Relaxed structures: Fm-3m Rb2O(111) on R-3c RhF3(0001)

2 cells of Rb2O(111) on 2 of RhF3(0001), with [10-1] along [11-20]; the film is strained by +2.0% and +2.0% in the plane and −2.5% along its normal. The learned potential PET-MAD placed the film on the substrate, for up to three pairs of terminations. DFT then relaxed up to 6 Å on each side of the interface, with the rest of the substrate held and the rest of the film rigid, and the same atoms of each slab alone.

The interface (60 F, 10 O, 20 Rb and 20 Rh atoms), relaxed in r2SCAN+rVV10:
110
Lattice="-2.4186 4.189 0 -7.2556 -4.189 0 0 0 53.76" pbc="T T F"
F -8.455 0.056 6.57
F -5.665 0.675 6.611
Rh -6.827 -0.967 6.772
F -7.96 -2.61 6.949
F -5.062 -1.779 6.993
F -3.355 2.965 6.971
F -3.136 -0.116 7.079
Rh -0.089 0.044 8.017
Rh -4.674 -0.177 8.085
F -6.4 -2.764 9.19
F -4.05 1.367 9.179
F -1.677 2.801 9.156
F -6.401 -0.036 9.277
F -1.582 -0.015 9.3
F -3.862 -1.394 9.379
Rh -2.435 1.405 10.344
Rh -7.231 1.384 10.373
F -5.629 -1.371 11.495
F -8.091 0 11.495
F -3.254 0 11.495
F -5.629 1.371 11.495
F -0.791 1.371 11.495
F -3.21 2.818 11.495
Rh -7.256 -1.396 12.623
Rh -2.419 -1.396 12.623
F -6.42 -2.793 13.752
F -4.046 -1.422 13.752
F -6.464 0.026 13.752
F -1.627 0.026 13.752
F -4.001 1.396 13.752
F -1.627 2.767 13.752
Rh -4.837 0 14.88
Rh 0 0 14.88
F -8.047 -2.767 16.009
F -5.673 -1.396 16.009
F -8.047 -0.025 16.009
F -3.21 -0.025 16.009
F -5.629 1.422 16.009
F -3.254 2.793 16.009
Rh -4.837 -2.793 17.137
Rh -2.418 1.396 17.137
F -6.464 -2.818 18.266
F -4.046 -1.371 18.266
F -6.42 0 18.266
F -1.583 0 18.266
F -4.046 1.371 18.266
F -1.627 2.818 18.266
Rh -7.256 -1.396 19.394
Rh -2.418 -1.396 19.394
F -5.629 -1.422 20.523
F -8.047 0.026 20.523
F -3.21 0.025 20.523
F -5.673 1.396 20.523
F -0.836 1.396 20.523
F -3.21 2.767 20.523
Rh -4.837 0 21.651
Rh 0 0 21.651
F -6.47 -2.713 22.735
F -3.959 -1.326 22.827
F -1.603 -0.052 22.813
F -6.483 0.017 22.762
F -4.034 1.382 22.804
F -1.652 2.704 22.752
Rh -4.854 -2.734 23.862
Rh -2.429 1.329 23.958
F -8.285 0.016 24.748
F -5.625 1.377 25
F -5.636 -1.346 25.093
F -0.837 1.374 25.134
F -3.273 2.743 25.051
F -3.143 -0.057 25.255
Rh -7.46 -1.176 26.025
Rh -4.759 2.625 26.328
F -6.881 0.423 27.04
F -8.98 -0.952 27.123
F -4.06 1.095 27.438
F -6.556 -2.072 27.594
Rh -5.227 -0.517 27.599
F -1.542 -0.471 27.709
F -3.66 -1.649 27.835
Rb -1.988 1.623 29.062
O -5.295 -0.361 29.535
Rb -7.96 0.648 29.471
Rb -4.989 2.544 30.287
O -2.614 3.689 31.077
Rb -7.675 -2.035 31.928
Rb -5.095 -0.479 33.593
Rb -2.962 3.5 33.719
O -7.698 -2.012 34.674
O -5.279 2.177 34.674
Rb -7.698 0.781 35.611
Rb -2.861 0.781 35.611
Rb -7.7 -2.011 37.508
Rb -5.281 2.178 37.508
O -7.698 0.781 38.451
O -2.861 0.781 38.451
Rb -5.28 -0.615 39.388
Rb -2.861 3.574 39.388
Rb -7.7 0.781 41.284
Rb -2.863 0.781 41.284
O -5.279 -0.616 42.227
O -2.861 3.573 42.227
Rb -7.698 -2.013 43.161
Rb -5.28 2.176 43.161
Rb -5.286 -0.62 45.089
Rb -2.867 3.569 45.089
O -7.698 -2.012 46.006
O -5.28 2.177 46.006
Rb -7.699 0.777 47.135
Rb -2.861 0.777 47.135

The strained slab of Fm-3m Rb2O(111) alone (10 O and 20 Rb atoms), relaxed in r2SCAN+rVV10:
30
Lattice="-2.4186 4.189 0 -7.2556 -4.189 0 0 0 30.72" pbc="T T F"
Rb -7.686 0.775 6.762
Rb -2.849 0.775 6.762
O -5.268 -0.621 7.822
O -2.85 3.568 7.822
Rb -7.687 -2.017 8.737
Rb -5.268 2.172 8.737
Rb -5.269 -0.621 10.651
Rb -2.851 3.568 10.651
O -7.688 -2.018 11.583
O -5.269 2.172 11.583
Rb -7.688 0.776 12.52
Rb -2.851 0.776 12.52
Rb -7.69 -2.017 14.417
Rb -5.271 2.172 14.417
O -7.688 0.775 15.36
O -2.851 0.775 15.36
Rb -5.269 -0.62 16.297
Rb -2.851 3.569 16.297
Rb -7.69 0.776 18.194
Rb -2.853 0.776 18.194
O -5.269 -0.621 19.137
O -2.851 3.568 19.137
Rb -7.688 -2.018 20.071
Rb -5.269 2.171 20.071
Rb -5.276 -0.625 21.998
Rb -2.857 3.564 21.998
O -7.688 -2.017 22.915
O -5.27 2.172 22.915
Rb -7.688 0.772 24.044
Rb -2.851 0.772 24.044
